Relaxed structures from a DFT study of Be on Al's site in AlN (P63mc)

They can include metastable forms and reference structures, such as a clean host or a free molecule. Learned potentials proposed many of the starting structures, and made any amorphous part.

A periodic cell (Al149BeN150, charge -1), relaxed in DD-r2SCAN (23.6% exact exchange):
300
Lattice="15.468 0 0 -7.734 13.3956 0 0 0 14.8518" pbc="T T T"
Al -0.007 1.783 0.001
Al 3.092 1.785 0.001
Al 6.192 1.783 0.001
Al -1.553 4.458 0
Al 1.544 4.466 0.001
Al 4.64 4.466 0.001
Al 7.737 4.458 0
Al 10.826 4.455 0
Al -3.094 7.144 0.001
Al 9.278 7.144 0.001
Al 0.003 7.152 0
Al 3.092 7.152 0.001
Al 6.182 7.152 0
Al -4.642 9.825 0.001
Al -1.539 9.829 0
Al 7.723 9.829 0
Al -6.197 12.502 0
Al -3.086 12.502 0
Be 3.092 12.503 0.03
N 0.001 1.788 1.893
N 3.092 1.786 1.893
N 6.184 1.788 1.893
N 9.276 1.788 1.893
N 12.377 1.788 1.893
N -1.548 4.466 1.893
N 1.546 4.465 1.893
N 4.639 4.465 1.893
N 7.732 4.466 1.893
N 10.826 4.466 1.892
N -3.095 7.145 1.892
N -0.002 7.144 1.893
N 3.092 7.142 1.893
N 6.186 7.144 1.893
N 9.28 7.145 1.892
N -4.642 9.823 1.892
N -1.549 9.823 1.892
N 1.546 9.819 1.893
N 4.639 9.819 1.893
N 7.733 9.823 1.892
N -6.188 12.503 1.893
N -3.096 12.503 1.893
N -0.005 12.505 1.893
N 3.092 12.503 1.852
N 6.189 12.505 1.893
Al 10.826 0.864 2.434
Al 1.571 11.624 2.434
Al 4.614 11.624 2.434
Al 1.544 0.893 2.475
Al 4.64 0.893 2.475
Al 7.736 0.891 2.469
Al 13.916 0.891 2.469
Al -0.003 3.571 2.475
Al 3.092 3.572 2.475
Al 6.187 3.571 2.475
Al 9.281 3.566 2.47
Al 12.372 3.566 2.47
Al 10.826 6.25 2.474
Al -1.547 6.251 2.474
Al 1.546 6.253 2.475
Al 4.639 6.253 2.475
Al 7.732 6.251 2.474
Al -3.093 8.932 2.474
Al 0.004 8.935 2.47
Al 3.092 8.935 2.469
Al 6.181 8.935 2.47
Al 9.278 8.932 2.474
Al -4.642 11.611 2.474
Al -1.542 11.612 2.47
Al 7.726 11.612 2.47
N 1.546 0.893 4.368
N 4.638 0.893 4.368
N 7.73 0.895 4.364
N 10.826 0.894 4.351
N 13.922 0.895 4.364
N -0.001 3.573 4.368
N 3.092 3.572 4.368
N 6.185 3.573 4.368
N 9.279 3.574 4.365
N 12.373 3.575 4.365
N -1.548 6.252 4.367
N 1.545 6.251 4.368
N 4.639 6.251 4.368
N 7.733 6.252 4.367
N 10.826 6.252 4.367
N -3.095 8.93 4.367
N -0.003 8.929 4.365
N 3.092 8.928 4.364
N 6.188 8.929 4.365
N 9.28 8.93 4.367
N -4.642 11.61 4.367
N -1.55 11.609 4.365
N 1.545 11.609 4.35
N 4.64 11.609 4.351
N 7.735 11.609 4.365
Al -0.004 1.785 4.949
Al 6.188 1.785 4.949
Al 9.284 1.783 4.937
Al 12.369 1.783 4.937
Al -1.55 4.464 4.949
Al 7.734 4.464 4.949
Al 10.826 4.464 4.948
Al -0.001 7.146 4.949
Al 3.092 7.147 4.949
Al 6.186 7.146 4.949
Al -1.547 9.824 4.948
Al 1.546 9.829 4.937
Al 4.638 9.829 4.937
Al 7.731 9.824 4.948
Al -6.19 12.502 4.949
Al -3.093 12.502 4.949
Al 0.004 12.501 4.937
Al 3.092 12.503 4.925
Al 6.18 12.501 4.937
Al 3.092 1.786 4.951
Al 1.545 4.466 4.951
Al 4.64 4.466 4.951
Al -3.095 7.144 4.95
Al 9.279 7.144 4.95
Al -4.642 9.824 4.95
N -0.001 1.786 6.842
N 3.092 1.786 6.843
N 6.186 1.786 6.842
N 9.279 1.786 6.833
N 12.373 1.787 6.833
N -1.548 4.466 6.842
N 1.545 4.465 6.843
N 4.639 4.465 6.843
N 7.733 4.466 6.842
N 10.826 4.465 6.841
N -3.095 7.145 6.843
N -0.002 7.145 6.842
N 3.092 7.144 6.842
N 6.186 7.145 6.842
N 9.279 7.145 6.843
N -4.642 9.824 6.843
N -1.548 9.824 6.841
N 1.545 9.823 6.833
N 4.639 9.823 6.833
N 7.733 9.824 6.841
N -6.189 12.502 6.842
N -3.095 12.502 6.842
N -0.002 12.503 6.833
N 3.092 12.503 6.825
N 6.186 12.503 6.833
Al 1.544 0.893 7.426
Al 4.64 0.893 7.426
Al 7.736 0.891 7.422
Al 10.826 0.891 7.415
Al 13.916 0.891 7.422
Al -0.002 3.572 7.426
Al 3.092 3.572 7.427
Al 6.187 3.572 7.426
Al 9.28 3.568 7.424
Al 12.372 3.568 7.424
Al -1.548 6.251 7.427
Al 1.546 6.253 7.426
Al 4.639 6.253 7.426
Al 7.732 6.251 7.427
Al 10.826 6.25 7.427
Al -3.094 8.931 7.427
Al 0.002 8.933 7.424
Al 3.092 8.935 7.422
Al 6.183 8.933 7.424
Al 9.278 8.931 7.427
Al -4.642 11.61 7.427
Al -1.544 11.611 7.424
Al 1.548 11.611 7.415
Al 4.637 11.611 7.415
Al 7.729 11.611 7.424
N 1.545 0.893 9.318
N 4.64 0.893 9.318
N 7.735 0.892 9.314
N 10.826 0.893 9.303
N 13.917 0.892 9.314
N -0.002 3.572 9.318
N 3.092 3.572 9.318
N 6.186 3.572 9.318
N 9.28 3.57 9.317
N 12.373 3.57 9.317
N -1.548 6.251 9.319
N 1.546 6.252 9.318
N 4.639 6.252 9.318
N 7.732 6.251 9.319
N 10.826 6.251 9.318
N -3.094 8.931 9.318
N 0.001 8.932 9.317
N 3.092 8.933 9.314
N 6.184 8.932 9.316
N 9.279 8.931 9.318
N -4.642 11.61 9.319
N -1.546 11.611 9.317
N 1.546 11.61 9.303
N 4.639 11.61 9.303
N 7.73 11.611 9.316
Al -0.006 1.784 9.902
Al 3.092 1.785 9.903
Al 6.19 1.784 9.902
Al 9.286 1.78 9.907
Al 12.367 1.78 9.907
Al -1.55 4.463 9.904
Al 1.545 4.466 9.903
Al 4.64 4.466 9.903
Al 7.735 4.463 9.904
Al 10.826 4.462 9.904
Al -3.095 7.144 9.904
Al 0 7.148 9.904
Al 3.092 7.149 9.902
Al 6.185 7.148 9.904
Al 9.279 7.144 9.904
Al -4.642 9.824 9.904
Al -1.545 9.825 9.904
Al 1.548 9.832 9.907
Al 4.637 9.832 9.907
Al 7.73 9.825 9.904
Al -6.192 12.502 9.904
Al -3.092 12.502 9.904
Al 0.007 12.501 9.907
Al 3.092 12.503 9.899
Al 6.177 12.501 9.907
N -0.003 1.785 11.792
N 3.092 1.786 11.794
N 6.187 1.785 11.792
N 9.285 1.78 11.795
N 12.367 1.78 11.795
N -1.55 4.464 11.795
N 1.545 4.466 11.794
N 4.64 4.466 11.794
N 7.735 4.464 11.795
N 10.826 4.464 11.794
N -3.095 7.145 11.794
N -0.001 7.147 11.795
N 3.092 7.146 11.792
N 6.186 7.147 11.795
N 9.28 7.145 11.794
N -4.642 9.823 11.794
N -1.547 9.824 11.794
N 1.548 9.832 11.795
N 4.636 9.832 11.795
N 7.731 9.824 11.794
N -6.191 12.502 11.795
N -3.092 12.502 11.795
N 0.007 12.501 11.795
N 3.092 12.503 11.769
N 6.178 12.501 11.795
Al 1.543 0.893 12.379
Al 4.642 0.893 12.379
Al 7.739 0.89 12.383
Al 10.826 0.864 12.424
Al 13.914 0.89 12.383
Al -0.003 3.57 12.379
Al 3.092 3.572 12.379
Al 6.188 3.57 12.379
Al 9.283 3.561 12.383
Al 12.37 3.561 12.383
Al 10.826 6.248 12.379
Al -1.547 6.251 12.38
Al 1.546 6.254 12.379
Al 4.638 6.254 12.379
Al 7.732 6.251 12.38
Al -3.092 8.932 12.379
Al 0.007 8.939 12.383
Al 3.092 8.938 12.383
Al 6.178 8.939 12.383
Al 9.277 8.932 12.379
Al -4.642 11.611 12.38
Al -1.537 11.613 12.383
Al 1.571 11.624 12.424
Al 4.614 11.624 12.424
Al 7.721 11.613 12.383
N 10.826 0.843 14.292
N 1.546 0.894 14.269
N 4.639 0.894 14.269
N 7.729 0.895 14.268
N 13.923 0.895 14.268
N 0 3.572 14.269
N 3.092 3.572 14.269
N 6.185 3.572 14.269
N 9.281 3.562 14.272
N 12.372 3.562 14.272
N 10.826 6.249 14.27
N -1.546 6.251 14.27
N 1.546 6.251 14.269
N 4.638 6.251 14.269
N 7.731 6.251 14.27
N -3.093 8.932 14.27
N 0.007 8.937 14.272
N 3.092 8.926 14.268
N 6.177 8.937 14.272
N 9.277 8.932 14.27
N -4.642 11.612 14.27
N -1.538 11.614 14.272
N 1.589 11.635 14.292
N 4.596 11.635 14.292
N 7.723 11.614 14.272
Al 9.304 1.748 14.85
Al 12.348 1.748 14.85
Al 1.566 9.864 14.849
Al 4.618 9.864 14.85
Al 0.044 12.501 14.85
Al 6.14 12.501 14.85

A periodic cell (Al149BeN150, net moment 1 μB), relaxed in r2SCAN:
300
Lattice="15.5355 0 0 -7.7677 13.4541 0 0 0 14.9367" pbc="T T T"
Al -0.004 1.791 0.005
Al 3.105 1.793 0.002
Al 6.214 1.793 0.002
Al 9.323 1.791 0.005
Al 12.427 1.793 0.003
Al -1.555 4.484 0.002
Al 1.552 4.485 0.002
Al 4.659 4.486 0.002
Al 7.766 4.485 0.002
Al 10.874 4.484 0.002
Al -3.108 7.176 0.001
Al -0.001 7.176 0.002
Al 3.107 7.18 0.005
Al 6.211 7.18 0.005
Al 9.32 7.176 0.002
Al -4.663 9.866 0.002
Al -1.554 9.866 0.002
Al 1.553 9.867 0.003
Al 4.659 9.874 0.009
Al 7.766 9.867 0.003
Al -6.22 12.557 0.005
Al -3.108 12.557 0.002
Al 0.003 12.557 0.005
Al 3.112 12.553 0.009
Al 6.206 12.553 0.009
N -0.014 1.781 1.904
N 3.103 1.792 1.902
N 6.216 1.792 1.902
N 9.333 1.781 1.904
N 12.427 1.796 1.9
N -1.556 4.484 1.901
N 1.551 4.486 1.902
N 4.659 4.488 1.902
N 7.768 4.486 1.902
N 10.874 4.484 1.901
N -3.108 7.176 1.901
N -0.001 7.177 1.901
N 3.111 7.194 1.904
N 6.208 7.194 1.904
N 9.32 7.177 1.901
N -4.663 9.866 1.901
N -1.554 9.866 1.901
N 1.551 9.866 1.9
N 4.659 9.947 1.914
N 7.768 9.866 1.9
N 3.175 12.517 1.914
N 6.143 12.517 1.914
N -6.234 12.553 1.904
N -3.108 12.556 1.902
N 0.017 12.553 1.904
Be 4.659 11.66 2.103
Al 1.545 0.893 2.489
Al 4.659 0.896 2.49
Al 7.773 0.893 2.489
Al 10.898 0.863 2.483
Al 13.956 0.863 2.483
Al -0.005 3.581 2.488
Al 3.105 3.588 2.49
Al 6.213 3.588 2.49
Al 9.324 3.581 2.488
Al 12.427 3.585 2.49
Al -1.554 6.278 2.49
Al 1.556 6.286 2.488
Al 4.659 6.287 2.489
Al 7.762 6.286 2.488
Al 10.873 6.278 2.49
Al -3.108 8.97 2.49
Al 0.002 8.971 2.49
Al 3.123 9.008 2.483
Al 6.195 9.008 2.483
Al 9.317 8.971 2.49
Al -4.67 11.66 2.488
Al -1.547 11.66 2.488
Al 1.594 11.657 2.483
Al 7.724 11.657 2.483
N 1.552 0.897 4.391
N 4.659 0.897 4.39
N 7.766 0.897 4.391
N 10.872 0.901 4.388
N 13.983 0.901 4.388
N -0.001 3.59 4.389
N 3.106 3.588 4.39
N 6.213 3.588 4.39
N 9.32 3.59 4.389
N 12.427 3.588 4.391
N -1.555 6.279 4.39
N 1.551 6.278 4.389
N 4.659 6.279 4.391
N 7.768 6.278 4.389
N 10.874 6.279 4.39
N -3.108 8.969 4.39
N -0.001 8.97 4.391
N 3.103 8.966 4.388
N 6.215 8.966 4.388
N 9.32 8.97 4.391
N -4.661 11.66 4.389
N -1.556 11.66 4.389
N 1.548 11.66 4.388
N 7.771 11.66 4.388
N 4.659 11.66 4.621
Al 0.001 1.799 4.975
Al 3.106 1.794 4.978
Al 6.213 1.794 4.978
Al 9.318 1.799 4.975
Al 12.427 1.794 4.977
Al -1.555 4.485 4.978
Al 1.552 4.485 4.977
Al 4.659 4.485 4.978
Al 7.767 4.485 4.977
Al 10.874 4.485 4.978
Al -3.108 7.176 4.979
Al -0.002 7.176 4.978
Al 3.102 7.171 4.975
Al 6.216 7.171 4.975
Al 9.32 7.176 4.978
Al 4.659 9.816 4.983
Al -4.662 9.866 4.978
Al -1.555 9.866 4.978
Al 1.552 9.866 4.977
Al 7.767 9.866 4.977
Al -6.21 12.557 4.975
Al -3.108 12.557 4.977
Al -0.007 12.557 4.975
Al 3.062 12.583 4.983
Al 6.257 12.583 4.983
N -0.001 1.795 6.877
N 3.106 1.794 6.879
N 6.213 1.794 6.879
N 9.32 1.795 6.877
N 12.427 1.795 6.879
N -1.555 4.485 6.879
N 1.552 4.485 6.878
N 4.659 4.485 6.879
N 7.766 4.485 6.878
N 10.873 4.485 6.879
N -3.108 7.176 6.88
N -0.001 7.175 6.879
N 3.105 7.175 6.877
N 6.214 7.175 6.877
N 9.32 7.175 6.879
N -4.662 9.867 6.879
N -1.555 9.867 6.879
N 1.551 9.866 6.879
N 4.659 9.86 6.887
N 7.767 9.866 6.879
N -6.215 12.557 6.877
N -3.108 12.558 6.878
N -0.002 12.557 6.877
N 3.1 12.561 6.887
N 6.218 12.561 6.887
Al 1.552 0.897 7.467
Al 4.659 0.897 7.468
Al 7.766 0.897 7.467
Al 10.873 0.905 7.471
Al 13.981 0.905 7.471
Al -0.001 3.589 7.468
Al 3.106 3.588 7.468
Al 6.213 3.588 7.468
Al 9.319 3.589 7.468
Al 12.427 3.59 7.468
Al -1.555 6.279 7.469
Al 1.552 6.278 7.468
Al 4.659 6.279 7.467
Al 7.767 6.278 7.468
Al 10.874 6.279 7.469
Al -3.108 8.97 7.469
Al -0.003 8.969 7.468
Al 3.099 8.965 7.471
Al 6.219 8.965 7.471
Al 9.322 8.969 7.468
Al -4.661 11.66 7.468
Al -1.556 11.66 7.468
Al 1.545 11.657 7.471
Al 4.659 11.66 7.464
Al 7.773 11.657 7.471
N 1.552 0.897 9.368
N 4.659 0.897 9.369
N 7.767 0.897 9.368
N 10.873 0.898 9.369
N 13.981 0.898 9.369
N -0.001 3.588 9.369
N 3.106 3.588 9.369
N 6.213 3.588 9.369
N 9.32 3.588 9.369
N 12.427 3.588 9.369
N -1.555 6.279 9.369
N 1.552 6.279 9.369
N 4.659 6.279 9.368
N 7.766 6.279 9.369
N 10.873 6.279 9.369
N -3.108 8.97 9.369
N -0.001 8.97 9.369
N 3.105 8.969 9.369
N 6.214 8.969 9.369
N 9.32 8.97 9.369
N -4.662 11.661 9.369
N -1.555 11.661 9.369
N 1.551 11.66 9.369
N 4.659 11.66 9.364
N 7.767 11.66 9.369
Al 0 1.794 9.96
Al 3.106 1.794 9.959
Al 6.213 1.794 9.959
Al 9.319 1.794 9.96
Al 12.427 1.795 9.96
Al -1.555 4.485 9.959
Al 1.552 4.485 9.96
Al 4.659 4.485 9.959
Al 7.766 4.485 9.96
Al 10.873 4.485 9.959
Al -3.108 7.176 9.959
Al -0.001 7.175 9.959
Al 3.106 7.175 9.96
Al 6.213 7.175 9.96
Al 9.32 7.175 9.959
Al -4.662 9.867 9.959
Al -1.555 9.867 9.959
Al 1.551 9.866 9.96
Al 4.659 9.866 9.957
Al 7.767 9.866 9.96
Al -6.215 12.558 9.96
Al -3.108 12.557 9.96
Al -0.002 12.558 9.96
Al 3.106 12.557 9.957
Al 6.213 12.557 9.957
N -0.002 1.793 11.86
N 3.105 1.794 11.859
N 6.213 1.794 11.859
N 9.321 1.793 11.86
N 12.427 1.793 11.86
N -1.555 4.484 11.859
N 1.552 4.485 11.86
N 4.659 4.485 11.859
N 7.767 4.485 11.86
N 10.873 4.484 11.859
N -3.108 7.176 11.859
N -0.001 7.176 11.859
N 3.106 7.177 11.86
N 6.213 7.177 11.86
N 9.319 7.176 11.859
N -4.662 9.867 11.859
N -1.555 9.867 11.859
N 1.553 9.867 11.86
N 4.659 9.866 11.855
N 7.765 9.867 11.86
N -6.216 12.557 11.86
N -3.108 12.557 11.86
N -0.001 12.557 11.86
N 3.106 12.557 11.855
N 6.213 12.557 11.855
Al 4.659 0.897 12.449
Al 10.874 0.895 12.45
Al 13.981 0.895 12.45
Al 3.106 3.588 12.449
Al 6.213 3.588 12.449
Al 12.427 3.588 12.449
Al -1.555 6.279 12.449
Al 10.873 6.279 12.449
Al -3.108 8.97 12.449
Al -0.001 8.97 12.449
Al 3.108 8.971 12.45
Al 6.211 8.971 12.45
Al 9.32 8.97 12.449
Al 1.554 11.661 12.45
Al 4.659 11.66 12.443
Al 7.764 11.661 12.45
Al 1.552 0.897 12.45
Al 7.767 0.897 12.45
Al -0.001 3.587 12.45
Al 9.32 3.587 12.45
Al 1.553 6.279 12.45
Al 4.659 6.279 12.45
Al 7.766 6.279 12.45
Al -4.663 11.661 12.45
Al -1.554 11.661 12.45
N 1.551 0.897 14.35
N 4.659 0.897 14.349
N 7.767 0.897 14.35
N 3.106 3.588 14.349
N 6.213 3.588 14.349
N 12.427 3.587 14.348
N -1.555 6.279 14.349
N 4.659 6.28 14.35
N 10.873 6.279 14.349
N -3.108 8.97 14.349
N -0.001 8.97 14.348
N 9.319 8.97 14.348
N 4.659 11.66 14.337
N 10.875 0.893 14.35
N 13.979 0.893 14.35
N -0.002 3.586 14.351
N 9.32 3.586 14.351
N 1.554 6.28 14.351
N 7.765 6.28 14.351
N 3.108 8.973 14.35
N 6.21 8.973 14.35
N -4.664 11.661 14.351
N -1.553 11.661 14.351
N 1.556 11.661 14.35
N 7.762 11.661 14.35

A periodic cell (Al149BeN150, charge -1), relaxed in r2SCAN:
300
Lattice="15.5355 0 0 -7.7677 13.4541 0 0 0 14.9367" pbc="T T T"
Al -0.008 1.79 0.002
Al 3.106 1.793 0.002
Al 6.219 1.79 0.002
Al -1.559 4.478 0.001
Al 1.551 4.486 0.002
Al 4.66 4.486 0.002
Al 7.771 4.478 0.001
Al 10.874 4.474 0
Al -3.107 7.175 0.001
Al 0.003 7.183 0.001
Al 3.106 7.183 0.002
Al 6.209 7.183 0.001
Al 9.319 7.175 0.001
Al -4.662 9.868 0.001
Al -1.545 9.872 0
Al 7.757 9.872 0
Al -6.224 12.557 0.001
Al -3.1 12.557 0.001
Be 3.106 12.557 0.03
N 0.001 1.795 1.903
N 3.106 1.794 1.903
N 6.211 1.795 1.903
N 9.316 1.796 1.902
N 12.431 1.796 1.902
N -1.555 4.485 1.902
N 1.552 4.485 1.903
N 4.659 4.485 1.903
N 7.766 4.485 1.902
N 10.874 4.486 1.902
N -3.109 7.176 1.902
N -0.002 7.175 1.902
N 3.106 7.173 1.903
N 6.213 7.175 1.902
N 9.32 7.176 1.902
N -4.662 9.866 1.902
N -1.556 9.866 1.902
N 1.553 9.863 1.902
N 4.659 9.862 1.902
N 7.767 9.866 1.902
N -6.215 12.557 1.902
N -3.109 12.557 1.902
N -0.005 12.56 1.902
N 3.106 12.557 1.859
N 6.216 12.56 1.902
Al 10.874 0.868 2.449
Al 1.578 11.675 2.449
Al 4.634 11.675 2.449
Al 1.551 0.897 2.49
Al 4.661 0.896 2.49
Al 7.77 0.895 2.484
Al 13.977 0.895 2.484
Al -0.003 3.587 2.49
Al 3.106 3.588 2.49
Al 6.214 3.587 2.49
Al 9.321 3.581 2.485
Al 12.426 3.581 2.485
Al -1.554 6.278 2.489
Al 1.552 6.28 2.49
Al 4.659 6.28 2.49
Al 7.766 6.278 2.489
Al 10.874 6.277 2.489
Al -3.107 8.971 2.489
Al 0.004 8.974 2.485
Al 3.106 8.974 2.484
Al 6.208 8.974 2.485
Al 9.318 8.971 2.489
Al -4.662 11.661 2.489
Al -1.548 11.663 2.485
Al 7.76 11.663 2.485
N 1.553 0.897 4.392
N 4.659 0.897 4.392
N 7.764 0.898 4.388
N 10.874 0.898 4.375
N 13.983 0.898 4.388
N -0.001 3.588 4.392
N 3.106 3.588 4.392
N 6.212 3.588 4.392
N 9.32 3.59 4.389
N 12.427 3.59 4.389
N -1.555 6.279 4.391
N 1.552 6.278 4.392
N 4.659 6.278 4.392
N 7.766 6.279 4.391
N 10.874 6.279 4.391
N -3.109 8.969 4.391
N -0.003 8.968 4.389
N 3.106 8.967 4.388
N 6.214 8.968 4.389
N 9.321 8.969 4.391
N -4.662 11.66 4.391
N -1.557 11.66 4.389
N 1.552 11.66 4.375
N 4.66 11.66 4.374
N 7.768 11.66 4.389
Al -0.004 1.793 4.978
Al 3.106 1.793 4.98
Al 6.215 1.793 4.978
Al 9.324 1.79 4.966
Al 12.423 1.79 4.966
Al -1.556 4.484 4.978
Al 1.552 4.485 4.98
Al 4.66 4.485 4.98
Al 7.768 4.484 4.978
Al 10.874 4.483 4.977
Al -3.108 7.176 4.979
Al -0.001 7.178 4.978
Al 3.106 7.178 4.978
Al 6.213 7.178 4.978
Al 9.32 7.176 4.979
Al -4.662 9.867 4.979
Al -1.553 9.867 4.977
Al 1.553 9.872 4.966
Al 4.658 9.872 4.966
Al 7.765 9.867 4.977
Al -6.217 12.556 4.978
Al -3.107 12.556 4.978
Al 0.004 12.555 4.966
Al 3.106 12.557 4.955
Al 6.207 12.555 4.966
N -0.001 1.794 6.88
N 3.106 1.794 6.881
N 6.213 1.794 6.88
N 9.32 1.794 6.871
N 12.427 1.794 6.871
N -1.555 4.485 6.88
N 1.552 4.485 6.881
N 4.659 4.485 6.881
N 7.767 4.485 6.88
N 10.874 4.485 6.879
N -3.108 7.176 6.881
N -0.002 7.176 6.88
N 3.106 7.176 6.88
N 6.213 7.176 6.88
N 9.32 7.176 6.881
N -4.662 9.866 6.881
N -1.555 9.867 6.879
N 1.552 9.866 6.871
N 4.659 9.866 6.871
N 7.766 9.867 6.879
N -6.215 12.557 6.88
N -3.108 12.557 6.88
N -0.002 12.557 6.871
N 3.106 12.557 6.864
N 6.213 12.557 6.871
Al 1.551 0.897 7.47
Al 4.661 0.897 7.47
Al 7.77 0.895 7.465
Al 10.874 0.895 7.459
Al 13.977 0.895 7.465
Al -0.002 3.587 7.47
Al 3.106 3.588 7.47
Al 6.214 3.587 7.47
Al 9.321 3.584 7.468
Al 12.426 3.584 7.468
Al -1.554 6.278 7.47
Al 1.552 6.28 7.47
Al 4.659 6.28 7.47
Al 7.766 6.278 7.47
Al 10.874 6.277 7.47
Al -3.107 8.97 7.47
Al 0.002 8.972 7.468
Al 3.106 8.974 7.465
Al 6.21 8.972 7.468
Al 9.319 8.97 7.47
Al -4.662 11.661 7.47
Al -1.551 11.662 7.468
Al 1.554 11.662 7.459
Al 4.657 11.662 7.459
Al 7.763 11.662 7.468
N 1.552 0.897 9.37
N 4.66 0.897 9.37
N 7.769 0.896 9.367
N 10.874 0.897 9.356
N 13.978 0.896 9.367
N -0.002 3.588 9.37
N 3.106 3.588 9.37
N 6.213 3.588 9.37
N 9.32 3.585 9.369
N 12.427 3.585 9.369
N -1.554 6.278 9.371
N 1.552 6.279 9.37
N 4.659 6.279 9.37
N 7.766 6.278 9.371
N 10.874 6.278 9.371
N -3.108 8.97 9.371
N 0.001 8.971 9.369
N 3.106 8.972 9.367
N 6.211 8.971 9.369
N 9.319 8.97 9.371
N -4.662 11.661 9.371
N -1.552 11.661 9.369
N 1.553 11.661 9.356
N 4.659 11.661 9.356
N 7.764 11.661 9.369
Al -0.005 1.792 9.96
Al 3.106 1.793 9.961
Al 6.217 1.792 9.96
Al 9.326 1.788 9.965
Al 12.421 1.788 9.965
Al -1.557 4.483 9.961
Al 1.551 4.485 9.96
Al 4.66 4.485 9.96
Al 7.769 4.483 9.961
Al 10.874 4.481 9.961
Al -3.108 7.176 9.961
Al -0.001 7.179 9.961
Al 3.106 7.181 9.96
Al 6.212 7.179 9.961
Al 9.32 7.176 9.961
Al -4.662 9.867 9.961
Al -1.552 9.868 9.961
Al 1.555 9.875 9.965
Al 4.657 9.875 9.965
Al 7.763 9.868 9.961
Al -6.219 12.557 9.961
Al -3.105 12.556 9.962
Al 0.007 12.555 9.965
Al 3.106 12.557 9.957
Al 6.204 12.555 9.965
N 3.106 12.557 11.837
N -0.003 1.793 11.859
N 3.106 1.793 11.86
N 6.214 1.793 11.858
N 9.326 1.788 11.862
N 12.421 1.788 11.862
N -1.557 4.483 11.861
N 1.552 4.485 11.86
N 4.66 4.485 11.86
N 7.769 4.483 11.861
N 10.874 4.483 11.86
N -3.109 7.176 11.861
N -0.001 7.178 11.861
N 3.106 7.177 11.858
N 6.213 7.178 11.861
N 9.32 7.176 11.861
N -4.662 9.866 11.861
N -1.553 9.867 11.86
N 1.555 9.875 11.862
N 4.657 9.875 11.862
N 7.765 9.867 11.86
N -6.218 12.556 11.861
N -3.106 12.556 11.861
N 0.007 12.556 11.862
N 6.205 12.556 11.862
Al 1.55 0.896 12.451
Al 4.662 0.896 12.451
Al 7.773 0.893 12.454
Al 10.874 0.868 12.496
Al 13.974 0.894 12.454
Al -0.003 3.586 12.451
Al 3.106 3.588 12.45
Al 6.215 3.586 12.45
Al 9.323 3.577 12.455
Al 12.424 3.577 12.455
Al -1.554 6.278 12.451
Al 1.553 6.281 12.451
Al 4.659 6.281 12.45
Al 7.765 6.278 12.451
Al 10.874 6.276 12.451
Al -3.106 8.971 12.451
Al 0.007 8.978 12.455
Al 3.106 8.977 12.454
Al 6.205 8.978 12.455
Al 9.317 8.971 12.451
Al -4.662 11.662 12.451
Al -1.544 11.663 12.455
Al 1.577 11.675 12.496
Al 4.634 11.675 12.496
Al 7.755 11.663 12.455
N 1.552 0.898 14.35
N 4.659 0.898 14.35
N 7.763 0.899 14.349
N 13.984 0.899 14.349
N 0 3.588 14.35
N 3.106 3.588 14.35
N 6.212 3.588 14.35
N 1.553 6.278 14.35
N 4.658 6.278 14.35
N 3.106 8.966 14.349
N 10.873 0.844 14.373
N 9.321 3.577 14.352
N 12.426 3.577 14.352
N -1.553 6.278 14.351
N 7.765 6.278 14.351
N 10.874 6.276 14.351
N -3.106 8.971 14.351
N 0.007 8.976 14.352
N 6.204 8.976 14.352
N 9.318 8.971 14.351
N -4.662 11.662 14.351
N -1.545 11.665 14.352
N 1.598 11.687 14.373
N 4.614 11.687 14.373
N 7.757 11.665 14.352
Al 9.345 1.756 14.935
Al 12.402 1.756 14.935
Al 1.573 9.908 14.935
Al 4.639 9.908 14.935
Al 0.045 12.555 14.935
Al 6.167 12.555 14.935
